Relaxed structures from a DFT study of an adlayer of CH3O on Ni-terminated δ-Ni2Si(100) (axes b < a < c)

They can include metastable forms and reference structures, such as a clean host or a free molecule. Learned potentials proposed many of the starting structures, and made any amorphous part.

A slab (C13H39Ni48O13Si24), relaxed in rev-vdW-DF2 with the first 32 atoms held:
137
Lattice="10.2355 0 0 -0.551 10.2207 0 0 0 25" pbc="T T F"
Ni 0.311 1.679 6
Ni 7.85 4.234 6
Ni 5.154 6.789 6
Ni 2.457 9.344 6
Ni 4.737 0.949 6.646
Ni 2.041 3.504 6.646
Ni 9.58 6.059 6.646
Ni 6.883 8.614 6.646
Si 9.008 0.055 6.872
Si 6.311 2.61 6.872
Si 3.615 5.165 6.872
Si 0.918 7.72 6.872
Si 2.542 1.332 7.232
Si -0.155 3.887 7.232
Si 7.384 6.443 7.232
Si 4.687 8.998 7.232
Ni 8.507 2.226 7.459
Ni 5.81 4.782 7.459
Ni 3.114 7.337 7.459
Ni 0.417 9.892 7.459
Ni 6.777 0.401 8.104
Ni 4.081 2.956 8.104
Ni 1.384 5.511 8.104
Ni 8.923 8.067 8.104
Ni 0.762 2.154 8.508
Ni 8.3 4.709 8.508
Ni 5.604 7.264 8.508
Ni 2.907 9.819 8.508
Ni 9.268 0.329 9.154
Ni 6.571 2.884 9.154
Ni 3.874 5.439 9.154
Ni 1.178 7.994 9.154
Si 4.997 1.212 9.286
Si 2.3 3.792 9.313
Si 9.819 6.325 9.368
Si 7.153 8.854 9.462
Si 8.768 2.493 9.719
Si 6.02 5.089 9.821
Si 3.335 7.579 9.784
Si 0.658 10.123 9.759
Ni 2.811 1.623 9.87
Ni 0.114 4.16 9.944
Ni 4.934 9.255 9.918
Ni 7.606 6.682 9.983
Ni 7.206 0.748 10.601
Ni 4.523 3.469 10.63
Ni 9.338 8.41 10.609
Ni 1.839 5.93 10.677
Ni 2.623 9.553 10.898
Ni 0.462 1.72 10.975
Ni 7.839 4.282 10.959
Ni 5.191 6.968 11.009
Ni 4.774 1.116 11.55
Ni 2.059 3.526 11.559
Ni 9.482 5.967 11.569
Ni 6.936 8.643 11.744
Si 6.338 2.747 11.933
Ni 8.537 2.234 11.969
Si 0.831 7.458 12.119
Ni 0.488 9.705 12.092
Si 8.556 10.199 12.05
Si 2.604 1.414 12.22
Ni 3.029 7.469 12.164
Si -0.111 3.844 12.296
Ni 5.613 5.073 12.313
Si 4.761 9.28 12.261
Si 3.272 5.213 12.481
Ni 6.674 0.637 13.106
Ni 4 3.019 13.079
Ni 9.182 8.011 13.16
O 1.879 0.608 13.522
O 8.68 0.871 13.545
O 5.982 3.435 13.529
O 3.821 8.646 13.523
O 6.583 8.002 13.836
O -0.198 3.884 13.948
Si 6.597 6.308 13.879
O 2.59 5.702 14.063
O 8.275 6.098 14.084
H 7.894 3.822 14.195
H 0.165 1.665 14.334
Ni 1.206 7.033 14.45
C 6.978 3.364 14.574
C 9.546 1.093 14.673
O 3.326 2.595 14.741
C 2.437 0.177 14.775
H 3.508 0.375 14.791
H 7.147 2.317 14.797
O 5.939 0.699 14.876
H 1.521 3.102 14.861
H 4.255 4.802 14.891
O -0.15 8.283 14.914
C 4.008 8.381 14.925
H 1.659 9.338 14.863
H 7.388 9.581 14.863
H 9.894 0.128 15.03
H 4.66 7.522 15.047
C 0.64 3.722 15.082
C 7.054 8.573 15.074
C 3.352 5.303 15.228
H 8.986 1.637 15.441
H 0.977 4.705 15.413
C 8.783 5.788 15.39
H 9.863 5.945 15.355
O 6.027 5.987 15.4
H 3.039 8.156 15.374
H 4.439 9.285 15.356
H 6.586 3.878 15.451
H 7.883 7.988 15.457
H 1.94 0.736 15.581
H 8.575 4.751 15.668
H 2.753 4.626 15.829
H 3.582 6.182 15.82
H 6.246 8.6 15.807
H 0.044 3.28 15.898
C 3.851 2.552 16.024
C 6.427 0.78 16.182
H 4.759 3.167 16.173
H 8.364 6.439 16.16
H 7.491 0.502 16.32
H 4.1 1.521 16.324
O 1.673 6.966 16.32
C -0.329 8.589 16.299
H 9.077 9.301 16.423
H 6.322 1.796 16.611
H 0.583 9.043 16.713
H 3.092 2.921 16.752
C 6.069 6.011 16.804
H 5.849 0.106 16.855
H 9.672 7.707 16.91
H 6.589 5.118 17.197
H 5.038 6.005 17.198
H 6.579 6.908 17.193
H 0.348 5.694 17.351
C 1.327 6.221 17.432
H 2.079 5.431 17.672
H 1.25 6.874 18.329

A slab (C13H39Ni48O13Si24), relaxed in rev-vdW-DF2 with the first 32 atoms held:
137
Lattice="10.2355 0 0 -0.551 10.2207 0 0 0 25" pbc="T T F"
Ni 0.311 1.679 6
Ni 7.85 4.234 6
Ni 5.154 6.789 6
Ni 2.457 9.344 6
Ni 4.737 0.949 6.646
Ni 2.041 3.504 6.646
Ni 9.58 6.059 6.646
Ni 6.883 8.614 6.646
Si 9.008 0.055 6.872
Si 6.311 2.61 6.872
Si 3.615 5.165 6.872
Si 0.918 7.72 6.872
Si 2.542 1.332 7.232
Si -0.155 3.887 7.232
Si 7.384 6.443 7.232
Si 4.687 8.998 7.232
Ni 8.507 2.226 7.459
Ni 5.81 4.782 7.459
Ni 3.114 7.337 7.459
Ni 0.417 9.892 7.459
Ni 6.777 0.401 8.104
Ni 4.081 2.956 8.104
Ni 1.384 5.511 8.104
Ni 8.923 8.067 8.104
Ni 0.762 2.154 8.508
Ni 8.3 4.709 8.508
Ni 5.604 7.264 8.508
Ni 2.907 9.819 8.508
Ni 9.268 0.329 9.154
Ni 6.571 2.884 9.154
Ni 3.874 5.439 9.154
Ni 1.178 7.994 9.154
Si 5.003 1.206 9.3
Si 2.289 3.81 9.36
Si 7.169 8.838 9.43
Si 9.819 6.324 9.473
Si 8.773 2.469 9.727
Si 0.685 10.147 9.727
Si 6.059 5.085 9.765
Si 3.29 7.609 9.778
Ni 2.838 1.666 9.899
Ni 4.961 9.239 9.893
Ni 0.1 4.14 9.951
Ni 7.611 6.676 10.07
Ni 7.248 0.706 10.589
Ni 1.723 5.95 10.617
Ni 4.578 3.584 10.744
Ni 9.353 8.366 10.729
Ni 7.877 4.249 10.905
Ni 2.734 9.656 10.887
Ni 0.523 1.834 10.964
Ni 5.05 6.841 10.974
Ni 4.884 1.149 11.568
Ni 2.177 3.661 11.658
Ni 9.453 5.904 11.746
Ni 6.865 8.462 11.728
Si 8.537 10.154 11.902
Ni 8.562 2.224 11.993
Ni 0.571 9.833 11.967
Si 6.369 2.882 12.102
Ni 2.73 7.534 12.089
Si 2.674 1.525 12.227
Si 3.686 5.346 12.206
Si 4.764 9.208 12.244
Si 0.017 3.82 12.437
Ni 6.791 5.857 12.386
Si 0.453 7.627 12.566
Ni 6.754 0.576 13.029
Ni 1.402 5.606 13.137
Ni 4.149 2.904 13.154
O 8.743 0.661 13.442
O 6.453 4.01 13.434
O 1.867 0.762 13.528
Ni 8.245 7.314 13.473
O 3.764 8.597 13.46
O 4.434 5.753 13.655
O 9.999 3.201 13.976
O -0.274 8.135 14.088
H 7.394 2.554 14.595
C 7.184 3.631 14.62
H 1.99 9.377 14.598
C 2.56 0.232 14.674
H 0.072 0.434 14.739
H 3.589 0.603 14.69
H 8.119 4.192 14.654
C 9.221 0.479 14.783
H 1.669 3.341 14.786
H 3.322 4.479 14.841
C 4.039 8.21 14.813
O 5.907 10.191 14.767
O 4.425 2.393 14.895
C 4.18 5.147 14.916
O 1.509 5.79 14.937
H 5.018 7.734 14.874
C 0.637 3.119 15.088
H 3.249 7.505 15.089
H 5.056 4.6 15.235
H 8.236 9.782 15.184
H 8.889 1.34 15.372
H 1.342 7.976 15.382
C 0.262 8.096 15.423
H 0.604 2.11 15.511
H 6.569 3.853 15.499
H 4.011 9.097 15.451
H 2.029 0.564 15.578
H 3.964 5.924 15.643
Si 7.612 6.917 15.692
H 0.307 3.835 15.847
H -0.004 9.03 15.927
C 6.408 0.515 16.044
H -0.15 7.244 15.957
H 6.314 1.612 16.059
C 3.924 2.51 16.187
H 2.871 2.838 16.238
C 1.636 5.684 16.315
O 8.639 5.728 16.302
O 6.131 6.446 16.287
H 5.529 0.123 16.607
H 7.303 0.23 16.633
H 2.237 4.81 16.628
O 7.918 8.3 16.593
H 3.979 1.544 16.727
H 2.136 6.58 16.748
H 4.515 3.24 16.784
H 0.65 5.604 16.806
H 8.739 3.854 17.164
C 8.335 4.857 17.384
H 5.508 8.08 17.438
H 7.25 4.764 17.544
H 4.482 6.61 17.495
C 5.52 6.978 17.451
C 8.514 8.378 17.872
H 9.336 7.649 17.993
H 8.928 9.392 18.008
H 8.803 5.221 18.316
H 6.038 6.642 18.367
H 7.773 8.201 18.672

A slab (C13H39Ni48O13Si24), relaxed in rev-vdW-DF2 with the first 32 atoms held:
137
Lattice="10.2355 0 0 -0.551 10.2207 0 0 0 25" pbc="T T F"
Ni 0.311 1.679 6
Ni 7.85 4.234 6
Ni 5.154 6.789 6
Ni 2.457 9.344 6
Ni 4.737 0.949 6.646
Ni 2.041 3.504 6.646
Ni 9.58 6.059 6.646
Ni 6.883 8.614 6.646
Si 9.008 0.055 6.872
Si 6.311 2.61 6.872
Si 3.615 5.165 6.872
Si 0.918 7.72 6.872
Si 2.542 1.332 7.232
Si -0.155 3.887 7.232
Si 7.384 6.443 7.232
Si 4.687 8.998 7.232
Ni 8.507 2.226 7.459
Ni 5.81 4.782 7.459
Ni 3.114 7.337 7.459
Ni 0.417 9.892 7.459
Ni 6.777 0.401 8.104
Ni 4.081 2.956 8.104
Ni 1.384 5.511 8.104
Ni 8.923 8.067 8.104
Ni 0.762 2.154 8.508
Ni 8.3 4.709 8.508
Ni 5.604 7.264 8.508
Ni 2.907 9.819 8.508
Ni 9.268 0.329 9.154
Ni 6.571 2.884 9.154
Ni 3.874 5.439 9.154
Ni 1.178 7.994 9.154
Si 2.279 3.761 9.242
Si 5.009 1.21 9.329
Si 9.81 6.341 9.373
Si 7.142 8.896 9.465
Si 8.766 2.467 9.776
Si 6.056 5.075 9.767
Si 3.359 7.606 9.759
Si 0.649 10.144 9.763
Ni 2.826 1.593 9.894
Ni 7.596 6.719 9.926
Ni 4.95 9.271 9.945
Ni 0.087 4.148 9.955
Ni 4.613 3.409 10.632
Ni 1.816 5.923 10.557
Ni 9.271 8.584 10.589
Ni 7.297 0.776 10.759
Ni 0.502 1.729 10.944
Ni 7.883 4.332 10.93
Ni 5.174 6.855 10.995
Ni 2.51 9.456 10.989
Ni 2.143 3.501 11.468
Ni 4.727 0.992 11.6
Ni 9.28 6.279 11.605
Si 0.803 7.752 11.84
Ni 6.953 8.565 11.754
Si 6.398 2.612 11.918
Si 3.639 5.125 11.99
Ni 8.66 2.33 12.08
Ni 2.977 7.344 12.138
Si 0.226 4.527 12.203
Si 4.755 9.082 12.235
Ni 0.34 9.906 12.229
Si 2.552 1.373 12.345
Ni 5.935 4.961 12.318
Si 8.921 0.076 12.447
Ni 4.018 2.943 13.06
Ni 6.529 0.458 13.232
Ni 9.138 8.18 13.19
O 9.693 3.511 13.334
O 2.75 5.693 13.415
O 5.952 3.222 13.527
O 4.111 8.148 13.541
Ni 0.673 6.302 13.571
O 1.864 0.686 13.751
O 7.226 7.616 13.849
O 8.42 0.864 13.974
Si 6.933 5.951 14.137
H 1.336 3.545 14.3
H 0.402 2.052 14.394
C 0.329 3.128 14.422
H 3.182 9.766 14.362
H 2.264 8.215 14.51
H 7.726 3.346 14.551
H 4.333 5.12 14.58
C 3.248 8.707 14.552
O 3.254 2.942 14.742
C 3.369 5.598 14.699
C 6.682 3.113 14.767
O 8.369 5.463 14.842
O 9.721 8.882 14.812
H 7.039 9.4 14.808
O 5.557 0.512 14.892
C 6.789 8.37 15.001
H 6.542 2.099 15.128
H 3.498 6.585 15.134
H 5.712 8.259 15.095
C 2.073 0.612 15.176
H 2.717 4.985 15.306
H 3.114 0.83 15.404
C 8.805 0.969 15.361
H -0.096 3.489 15.363
O 0.822 6.216 15.42
H 9.814 0.584 15.481
H 6.245 3.831 15.461
O 5.927 5.971 15.456
H 3.704 8.546 15.54
H 1.228 9.832 15.488
H 1.454 1.358 15.691
H 8.732 2.014 15.67
H 7.3 8.018 15.901
H 8.125 0.384 15.986
C 3.805 2.987 16.022
C 9.597 8.445 16.126
H 4.604 2.255 16.174
C 8.507 5.13 16.218
H 9.326 7.388 16.2
C 5.726 0.29 16.253
H 4.209 3.979 16.296
H 9.57 4.974 16.407
H 7.954 4.213 16.483
H 5.763 9.611 16.525
H 4.736 0.156 16.744
C 1.357 6.219 16.693
H 0.329 8.56 16.658
H 8.859 9.047 16.702
H 6.219 1.138 16.787
H 3.004 2.764 16.762
C 5.663 6.142 16.823
H 2.169 6.969 16.826
H 8.161 5.935 16.884
H 1.782 5.233 16.992
H 4.582 6.311 16.966
H 6.2 7.009 17.247
H 5.945 5.245 17.401
H 0.589 6.467 17.458
